Relaxed structures: Cmcm ZrGe2(001) on P63/mcm Ti5Si3(10-10)

4 cells of ZrGe2(001) on 3 of Ti5Si3(10-10), with [100] along [1-210]; the film is strained by +1.2% and −2.4% in the plane and +0.7% along its normal. The learned potential PET-MAD placed the film on the substrate, for up to three pairs of terminations. DFT then relaxed up to 6 Å on each side of the interface, with the rest of the substrate held and the rest of the film rigid, and the same atoms of each slab alone.

The interface (56 Ge, 36 Si, 60 Ti and 28 Zr atoms), relaxed in r2SCAN+rVV10:
180
Lattice="0 7.44 0 -15.3106 0 0 0 0 38.4" pbc="T T F"
Si -14.046 2.916 6.926
Si -8.942 2.916 6.926
Si -3.839 2.916 6.926
Si -11.473 4.53 6.927
Si -6.37 4.53 6.927
Si -1.266 4.53 6.927
Ti -11.491 1.917 7.029
Ti -6.388 1.917 7.029
Ti -1.284 1.917 7.029
Ti -14.03 5.529 7.029
Ti -8.926 5.529 7.029
Ti -3.823 5.529 7.029
Ti -14.036 0.944 8.509
Ti -8.932 0.944 8.509
Ti -3.829 0.944 8.509
Ti -11.482 6.496 8.509
Ti -6.378 6.496 8.509
Ti -1.275 6.496 8.509
Ti -12.758 3.721 9.07
Ti -10.207 3.72 9.078
Ti -7.655 3.721 9.07
Ti -5.104 3.72 9.078
Ti -2.551 3.721 9.07
Ti 0 3.72 9.078
Si -11.485 1.449 9.459
Si -6.381 1.449 9.459
Si -1.277 1.449 9.459
Si -14.034 5.991 9.459
Si -8.931 5.991 9.459
Si -3.827 5.991 9.459
Si -14.032 2.254 10.835
Si -8.929 2.254 10.835
Si -3.825 2.254 10.835
Si -11.482 5.185 10.836
Si -6.379 5.185 10.836
Si -1.275 5.185 10.836
Ti -12.758 0 11.226
Ti -10.207 0 11.227
Ti -7.655 0 11.226
Ti -5.104 0 11.227
Ti -2.551 0 11.226
Ti 0 0 11.227
Ti -11.483 2.79 11.743
Ti -6.379 2.79 11.743
Ti -1.276 2.79 11.743
Ti -14.035 4.65 11.743
Ti -8.931 4.65 11.743
Ti -3.828 4.65 11.743
Si -11.485 0.807 13.357
Si -6.377 0.803 13.36
Si -1.273 0.805 13.353
Ti -14.035 1.874 13.35
Ti -8.93 1.865 13.372
Ti -3.826 1.867 13.378
Ti -11.481 5.574 13.379
Ti -6.38 5.567 13.351
Ti -1.274 5.575 13.373
Si -14.032 6.638 13.36
Si -8.928 6.635 13.353
Si -3.829 6.634 13.357
Ti -11.481 2.823 14.907
Ti -1.27 2.823 14.891
Ti -8.926 4.618 14.892
Ti -3.826 4.618 14.907
Ti -6.379 2.767 14.969
Ti -14.034 4.674 14.969
Ti -15.308 0.003 15.51
Ti -5.102 0.002 15.511
Ti -2.546 0.005 15.491
Ti -12.757 7.439 15.512
Ti -10.201 7.436 15.491
Ti -7.653 7.438 15.51
Si -14.033 2.305 15.838
Si -6.378 5.136 15.838
Si -8.961 2.285 15.899
Si -3.781 2.278 15.923
Si -11.437 5.163 15.924
Si -1.305 5.156 15.899
Si -11.447 1.494 17.193
Si -1.326 1.518 17.181
Si -8.981 5.923 17.181
Si -3.793 5.947 17.193
Si -6.374 1.432 17.312
Si -14.029 6.009 17.313
Ti -15.293 3.743 17.702
Ti -12.762 3.733 17.711
Ti -7.638 3.699 17.702
Ti -5.107 3.708 17.71
Ti -10.192 3.692 17.878
Ti -2.537 3.75 17.878
Ti -14.072 1.024 18.027
Ti -6.416 6.417 18.027
Ti -8.993 0.94 18.091
Ti -1.338 6.502 18.091
Ti -3.739 0.939 18.162
Ti -11.394 6.503 18.162
Ge -11.918 1.084 19.736
Ge -0.915 1.074 19.744
Ge -8.569 6.368 19.744
Ge -4.263 6.358 19.736
Ge -4.089 2.817 19.94
Ge -11.744 4.626 19.94
Ge -8.613 2.859 19.982
Ge -0.958 4.582 19.982
Zr -6.373 1.062 20.104
Zr -14.028 6.378 20.105
Zr -14.039 2.813 20.34
Zr -6.383 4.627 20.34
Ge -8.641 0.932 21.818
Zr -3.179 0.907 21.813
Zr -10.834 6.539 21.813
Ge -0.986 6.511 21.818
Zr -10.855 2.795 21.877
Ge -1.018 2.772 21.931
Ge -8.673 4.671 21.931
Zr -3.2 4.651 21.877
Ge -13.282 0.852 22.001
Ge -5.623 2.778 22.045
Ge -13.278 4.661 22.046
Ge -5.626 6.587 22.001
Ge -11.573 0.928 23.814
Ge -1.003 0.918 23.81
Ge -8.663 2.774 23.792
Ge -3.873 2.781 23.82
Ge -11.528 4.673 23.82
Ge -1.008 4.668 23.792
Ge -8.658 6.524 23.81
Ge -3.917 6.525 23.814
Zr -6.444 0.934 23.887
Zr -14.101 2.771 23.858
Zr -6.446 4.663 23.858
Zr -14.099 6.5 23.887
Ge -13.343 0.92 25.726
Ge -8.642 0.931 25.727
Zr -3.18 0.942 25.725
Zr -10.835 2.802 25.725
Ge -5.687 2.78 25.726
Ge -0.987 2.791 25.727
Ge -13.343 4.64 25.726
Ge -8.642 4.651 25.727
Zr -3.18 4.662 25.725
Zr -10.835 6.522 25.725
Ge -5.687 6.5 25.726
Ge -0.987 6.511 25.727
Ge -11.56 0.937 27.616
Zr -6.477 0.926 27.572
Ge -1.012 0.928 27.624
Zr -14.132 2.786 27.572
Ge -8.668 2.788 27.624
Ge -3.904 2.797 27.616
Zr -6.477 4.646 27.572
Ge -1.012 4.648 27.624
Ge -11.56 4.657 27.616
Zr -14.132 6.506 27.572
Ge -8.668 6.508 27.624
Ge -3.904 6.517 27.616
Ge -13.308 0.928 29.438
Ge -5.652 2.788 29.438
Ge -13.308 4.648 29.438
Ge -5.652 6.508 29.438
Ge -8.649 0.932 29.604
Zr -3.213 0.931 29.59
Zr -10.868 2.791 29.59
Ge -0.993 2.792 29.604
Ge -8.649 4.652 29.604
Zr -3.213 4.651 29.59
Zr -10.868 6.511 29.59
Ge -0.993 6.512 29.604
Zr -6.408 0.926 31.264
Zr -14.064 2.787 31.264
Zr -6.408 4.646 31.264
Zr -14.064 6.506 31.264
Ge -0.955 0.928 31.405
Ge -8.61 2.788 31.405
Ge -0.955 4.648 31.405
Ge -8.61 6.508 31.405
Ge -11.944 0.93 31.549
Ge -4.288 2.79 31.549
Ge -11.944 4.65 31.549
Ge -4.288 6.51 31.549

The strained slab of Cmcm ZrGe2(001) alone (56 Ge and 28 Zr atoms), relaxed in r2SCAN+rVV10:
84
Lattice="0 7.44 0 -15.3106 0 0 0 0 25.6" pbc="T T F"
Ge -11.933 0.934 7.018
Ge -4.277 2.794 7.018
Ge -11.933 4.654 7.018
Ge -4.277 6.514 7.018
Ge -0.931 0.934 7.13
Ge -8.586 2.794 7.13
Ge -0.931 4.654 7.13
Ge -8.586 6.514 7.13
Zr -6.37 0.933 7.263
Zr -14.025 2.793 7.263
Zr -6.37 4.653 7.263
Zr -14.025 6.513 7.263
Ge -8.648 0.934 8.919
Zr -3.214 0.936 8.92
Zr -10.87 2.796 8.92
Ge -0.992 2.794 8.919
Ge -8.648 4.654 8.919
Zr -3.214 4.656 8.92
Zr -10.87 6.516 8.92
Ge -0.992 6.514 8.919
Ge -13.337 0.932 9.088
Ge -5.681 2.792 9.088
Ge -13.337 4.652 9.088
Ge -5.681 6.512 9.088
Ge -11.582 0.939 10.886
Zr -6.445 0.93 10.944
Ge -0.999 0.934 10.901
Zr -14.1 2.79 10.944
Ge -8.654 2.794 10.901
Ge -3.926 2.799 10.886
Ge -11.582 4.659 10.886
Zr -6.445 4.65 10.944
Ge -0.999 4.654 10.901
Zr -14.1 6.51 10.944
Ge -8.654 6.514 10.9
Ge -3.926 6.519 10.886
Ge -13.331 0.923 12.803
Ge -8.63 0.934 12.804
Zr -3.168 0.945 12.802
Zr -10.823 2.805 12.802
Ge -5.675 2.783 12.803
Ge -0.975 2.794 12.804
Ge -13.331 4.643 12.803
Ge -8.63 4.654 12.804
Zr -3.168 4.665 12.802
Zr -10.823 6.525 12.802
Ge -5.675 6.503 12.803
Ge -0.975 6.514 12.804
Zr -6.465 0.929 14.649
Zr -14.12 2.789 14.649
Zr -6.465 4.649 14.649
Zr -14.12 6.509 14.649
Ge -11.548 0.94 14.692
Ge -1 0.931 14.7
Ge -8.656 2.791 14.7
Ge -3.892 2.8 14.692
Ge -11.548 4.66 14.692
Ge -1 4.651 14.7
Ge -8.656 6.511 14.7
Ge -3.892 6.52 14.692
Ge -13.296 0.931 16.515
Ge -5.64 2.791 16.515
Ge -13.296 4.651 16.515
Ge -5.64 6.511 16.515
Ge -8.636 0.935 16.681
Zr -3.201 0.934 16.667
Zr -10.856 2.794 16.667
Ge -0.981 2.796 16.681
Ge -8.636 4.655 16.681
Zr -3.201 4.654 16.667
Zr -10.856 6.514 16.667
Ge -0.981 6.516 16.681
Zr -6.396 0.93 18.341
Zr -14.052 2.79 18.341
Zr -6.396 4.649 18.341
Zr -14.052 6.51 18.341
Ge -0.943 0.931 18.482
Ge -8.598 2.791 18.482
Ge -0.943 4.651 18.482
Ge -8.598 6.511 18.482
Ge -11.932 0.933 18.625
Ge -4.276 2.793 18.625
Ge -11.932 4.653 18.625
Ge -4.276 6.513 18.625

The interface (56 Ge, 36 Si, 60 Ti and 28 Zr atoms), relaxed in r2SCAN+rVV10:
180
Lattice="0 7.44 0 -15.3106 0 0 0 0 38.4" pbc="T T F"
Si -14.034 2.251 6.768
Si -8.931 2.251 6.768
Si -3.827 2.251 6.768
Si -11.484 5.204 6.767
Si -6.381 5.204 6.767
Si -1.277 5.204 6.767
Ti -12.76 0.009 7.139
Ti -10.207 0.006 7.136
Ti -7.657 0.009 7.139
Ti -5.103 0.006 7.136
Ti -2.553 0.009 7.139
Ti 0 0.006 7.136
Ti -11.477 2.777 7.626
Ti -6.374 2.777 7.626
Ti -1.27 2.777 7.626
Ti -14.032 4.681 7.61
Ti -8.929 4.681 7.61
Ti -3.825 4.681 7.61
Si -11.481 0.818 9.271
Si -6.377 0.818 9.271
Si -1.274 0.818 9.271
Ti -14.033 1.898 9.306
Ti -8.93 1.898 9.306
Ti -3.826 1.898 9.306
Ti -11.485 5.544 9.306
Ti -6.382 5.544 9.306
Ti -1.278 5.544 9.306
Si -14.036 6.625 9.269
Si -8.933 6.625 9.269
Si -3.829 6.625 9.269
Ti -11.484 2.793 10.886
Ti -6.38 2.793 10.886
Ti -1.277 2.793 10.886
Ti -14.037 4.647 10.883
Ti -8.933 4.647 10.883
Ti -3.83 4.647 10.883
Ti -12.759 0.001 11.412
Ti -10.206 0 11.414
Ti -7.655 0.001 11.412
Ti -5.103 0 11.414
Ti -2.552 0.001 11.412
Ti 0.001 0 11.414
Si -14.035 2.261 11.794
Si -8.931 2.261 11.794
Si -3.828 2.261 11.794
Si -11.483 5.179 11.794
Si -6.379 5.179 11.794
Si -1.276 5.179 11.794
Si -11.483 1.459 13.184
Si -6.379 1.459 13.184
Si -1.276 1.459 13.184
Si -14.035 5.981 13.184
Si -8.931 5.981 13.184
Si -3.828 5.981 13.184
Ti -15.304 3.713 13.56
Ti -12.751 3.735 13.57
Ti -10.216 3.739 13.581
Ti -7.649 3.727 13.561
Ti -5.096 3.706 13.569
Ti -2.56 3.702 13.581
Ti -14.039 0.948 14.109
Ti -8.928 0.935 14.066
Ti -6.383 6.492 14.108
Ti -1.272 6.506 14.065
Ti -3.82 0.911 14.155
Ti -11.476 6.529 14.155
Ti -6.357 1.817 15.738
Ti -11.472 1.871 15.671
Ti -1.269 1.877 15.692
Si -8.909 2.921 15.666
Si -13.995 2.976 15.726
Si -6.339 4.465 15.726
Si -1.252 4.521 15.666
Ti -14.012 5.624 15.736
Ti -8.925 5.565 15.692
Ti -3.815 5.57 15.67
Si -3.873 2.915 15.774
Si -11.528 4.527 15.774
Ti -8.973 0.833 17.018
Ti -1.318 6.612 17.016
Ti -13.963 0.926 17.16
Ti -6.308 6.517 17.158
Ti -3.731 1.089 17.594
Ti -11.385 6.355 17.593
Ti -10.195 3.597 17.821
Ti -7.689 3.642 17.845
Ti -2.539 3.847 17.821
Ti -0.034 3.801 17.847
Ti -12.778 3.663 18.018
Ti -5.121 3.779 18.017
Si -11.407 1.331 18.128
Si -3.751 6.113 18.126
Si -6.479 1.354 18.249
Si -1.158 1.452 18.173
Si -8.812 5.992 18.172
Si -14.131 6.088 18.246
Ge -14.258 1.566 19.62
Ge -6.601 5.869 19.614
Zr -9.249 0.897 20.032
Zr -1.595 6.554 20.032
Ge -3.974 1.029 20.16
Ge -6.966 2.799 20.177
Ge -11.368 2.853 20.162
Ge -3.712 4.597 20.162
Ge -14.622 4.654 20.177
Ge -11.627 6.426 20.161
Zr -1.604 2.779 20.43
Zr -9.26 4.672 20.431
Ge -11.462 0.913 21.942
Ge -3.808 6.541 21.941
Ge -0.725 0.861 22.034
Zr -13.638 2.817 22.046
Zr -5.983 4.641 22.047
Ge -8.376 6.59 22.033
Zr -6.043 0.941 22.079
Ge -8.565 2.748 22.134
Ge -3.829 2.762 22.124
Ge -11.484 4.693 22.124
Ge -0.909 4.701 22.134
Zr -13.698 6.518 22.076
Ge -14.429 0.95 23.95
Ge -3.826 0.916 23.948
Ge -11.481 6.537 23.948
Zr -9.265 0.915 23.987
Ge -11.473 2.782 23.952
Ge -6.783 2.802 23.961
Zr -1.599 2.767 23.973
Ge -14.438 4.663 23.96
Zr -9.255 4.68 23.972
Ge -3.818 4.673 23.952
Ge -6.774 6.515 23.951
Zr -1.61 6.532 23.987
Ge -11.467 0.937 25.856
Zr -6.005 0.948 25.854
Ge -0.857 0.926 25.855
Zr -13.66 2.808 25.854
Ge -8.512 2.786 25.855
Ge -3.812 2.797 25.856
Ge -0.857 4.646 25.855
Ge -11.467 4.657 25.856
Zr -6.005 4.668 25.854
Zr -13.66 6.528 25.854
Ge -8.512 6.506 25.855
Ge -3.812 6.517 25.856
Ge -14.384 0.943 27.745
Zr -9.302 0.932 27.701
Ge -6.729 2.803 27.745
Zr -1.647 2.792 27.701
Ge -14.384 4.663 27.745
Zr -9.302 4.652 27.701
Ge -6.729 6.523 27.745
Zr -1.647 6.512 27.701
Ge -3.837 0.934 27.753
Ge -11.492 2.794 27.753
Ge -3.837 4.654 27.753
Ge -11.492 6.514 27.753
Ge -0.822 0.934 29.567
Ge -8.477 2.794 29.567
Ge -0.822 4.654 29.567
Ge -8.477 6.514 29.567
Ge -11.473 0.939 29.733
Zr -6.037 0.937 29.719
Zr -13.693 2.797 29.719
Ge -3.818 2.799 29.733
Ge -11.473 4.659 29.733
Zr -6.037 4.657 29.719
Zr -13.693 6.517 29.719
Ge -3.818 6.519 29.733
Zr -9.233 0.933 31.394
Zr -1.578 2.793 31.394
Zr -9.233 4.653 31.394
Zr -1.578 6.513 31.394
Ge -3.78 0.934 31.534
Ge -11.435 2.794 31.534
Ge -3.78 4.654 31.534
Ge -11.435 6.514 31.534
Ge -14.768 0.936 31.678
Ge -7.113 2.796 31.678
Ge -14.768 4.656 31.678
Ge -7.113 6.516 31.678

The interface (56 Ge, 36 Si, 60 Ti and 28 Zr atoms), relaxed in r2SCAN+rVV10:
180
Lattice="0 7.44 0 -15.3106 0 0 0 0 38.4" pbc="T T F"
Ti -14.034 1.011 6.913
Ti -8.931 1.011 6.913
Ti -3.827 1.011 6.913
Ti -11.485 6.434 6.912
Ti -6.381 6.434 6.912
Ti -1.277 6.434 6.912
Ti -15.308 3.72 7.34
Ti -12.762 3.722 7.338
Ti -10.205 3.72 7.34
Ti -7.658 3.722 7.338
Ti -5.101 3.72 7.34
Ti -2.555 3.722 7.338
Si -11.482 1.453 7.557
Si -6.378 1.453 7.557
Si -1.275 1.453 7.557
Si -14.035 5.988 7.561
Si -8.932 5.988 7.561
Si -3.828 5.988 7.561
Si -14.032 2.285 9.103
Si -8.929 2.285 9.103
Si -3.825 2.285 9.103
Si -11.482 5.155 9.102
Si -6.378 5.155 9.102
Si -1.275 5.155 9.102
Ti -12.758 0 9.399
Ti -10.207 0.001 9.4
Ti -7.655 0 9.399
Ti -5.104 0.001 9.4
Ti -2.551 0 9.399
Ti 0 0.001 9.4
Ti -11.483 2.781 9.984
Ti -6.379 2.781 9.984
Ti -1.276 2.781 9.984
Ti -14.035 4.658 9.984
Ti -8.931 4.658 9.984
Ti -3.828 4.658 9.984
Si -11.483 0.802 11.57
Si -6.379 0.802 11.57
Si -1.276 0.802 11.57
Ti -14.035 1.86 11.57
Ti -8.931 1.86 11.57
Ti -3.828 1.86 11.57
Ti -11.483 5.58 11.57
Ti -6.379 5.58 11.57
Ti -1.276 5.58 11.57
Si -14.035 6.638 11.57
Si -8.931 6.638 11.57
Si -3.828 6.638 11.57
Ti -6.389 2.817 13.136
Ti -14.044 4.622 13.136
Ti -11.49 2.777 13.18
Ti -1.287 2.785 13.178
Ti -8.943 4.654 13.178
Ti -3.835 4.662 13.18
Ti -12.761 0.001 13.7
Ti -2.56 0.006 13.707
Ti -0.014 0.003 13.697
Ti -10.215 7.434 13.707
Ti -7.669 7.436 13.698
Ti -5.106 7.438 13.7
Si -14.049 2.25 14.085
Si -8.954 2.277 14.106
Si -3.829 2.288 14.098
Si -11.485 5.151 14.098
Si -6.394 5.189 14.085
Si -1.299 5.162 14.106
Si -6.394 1.471 15.399
Si -14.048 5.968 15.399
Si -11.479 1.437 15.501
Si -1.3 1.446 15.501
Si -8.955 5.993 15.502
Si -3.823 6.002 15.501
Ti -12.778 3.673 15.857
Ti -0.023 3.688 15.871
Ti -7.679 3.751 15.871
Ti -5.122 3.765 15.857
Ti -10.223 3.715 16.032
Ti -2.567 3.722 16.032
Ti -14.053 0.947 16.402
Ti -8.934 0.969 16.378
Ti -3.846 0.986 16.358
Ti -11.501 6.453 16.358
Ti -6.398 6.492 16.404
Ti -1.278 6.47 16.378
Ti -6.413 1.752 17.822
Ti -14.068 5.687 17.822
Ti -1.59 1.573 18.044
Si -14.027 2.979 18.04
Si -6.372 4.458 18.04
Ti -9.248 5.863 18.045
Ti -11.252 1.462 18.063
Si -8.727 3.045 18.095
Si -4.099 3.046 18.068
Si -11.755 4.391 18.068
Si -1.071 4.392 18.095
Ti -3.593 5.975 18.063
Ge -4.238 0.83 19.242
Ge -11.891 6.606 19.246
Ge -8.639 0.825 19.289
Ge -0.984 6.611 19.289
Zr -14.091 0.982 20.007
Zr -6.437 6.454 20.007
Ge -11.76 2.89 20.081
Ge -4.104 4.548 20.081
Ge -0.93 2.848 20.161
Ge -8.585 4.588 20.161
Zr -6.414 2.799 20.31
Zr -14.069 4.636 20.309
Zr -10.824 0.897 21.763
Zr -3.168 6.543 21.763
Ge -5.519 0.876 21.904
Ge -0.973 0.885 21.874
Ge -8.682 2.73 21.916
Zr -3.199 2.737 21.931
Zr -10.854 4.704 21.929
Ge -1.026 4.706 21.916
Ge -13.176 6.558 21.904
Ge -8.629 6.552 21.874
Ge -13.39 2.733 22.009
Ge -5.734 4.7 22.009
Ge -8.657 0.912 23.804
Ge -3.935 0.903 23.815
Ge -11.582 2.77 23.782
Zr -6.435 2.764 23.827
Ge -1.009 2.793 23.761
Ge -8.664 4.643 23.761
Zr -14.091 4.664 23.827
Ge -3.926 4.677 23.782
Ge -11.59 6.544 23.814
Ge -1.002 6.524 23.804
Zr -14.101 0.905 23.854
Zr -6.446 6.524 23.853
Zr -10.835 0.939 25.708
Ge -5.687 0.917 25.708
Ge -0.986 0.928 25.71
Ge -13.342 2.777 25.708
Ge -8.641 2.788 25.71
Zr -3.179 2.799 25.708
Ge -5.687 4.637 25.708
Ge -0.986 4.648 25.71
Zr -10.835 4.659 25.708
Ge -13.342 6.497 25.708
Ge -8.641 6.508 25.71
Zr -3.179 6.519 25.708
Zr -14.132 0.923 27.555
Ge -8.667 0.925 27.606
Ge -3.904 0.935 27.598
Ge -11.559 2.795 27.598
Zr -6.476 2.783 27.555
Ge -1.012 2.785 27.606
Zr -14.132 4.643 27.555
Ge -8.667 4.645 27.606
Ge -3.904 4.655 27.598
Ge -11.559 6.514 27.598
Zr -6.476 6.503 27.555
Ge -1.012 6.505 27.606
Ge -5.652 0.925 29.421
Ge -13.307 2.785 29.421
Ge -5.652 4.645 29.421
Ge -13.307 6.505 29.421
Zr -10.867 0.929 29.573
Ge -0.993 0.93 29.587
Ge -8.648 2.79 29.587
Zr -3.212 2.789 29.573
Zr -10.867 4.649 29.573
Ge -0.993 4.65 29.587
Ge -8.648 6.51 29.587
Zr -3.212 6.508 29.573
Zr -14.063 0.924 31.247
Zr -6.408 2.784 31.247
Zr -14.063 4.644 31.247
Zr -6.408 6.504 31.247
Ge -8.609 0.925 31.388
Ge -0.954 2.785 31.388
Ge -8.609 4.645 31.388
Ge -0.954 6.505 31.388
Ge -4.288 0.927 31.531
Ge -11.943 2.787 31.531
Ge -4.288 4.647 31.531
Ge -11.943 6.507 31.531
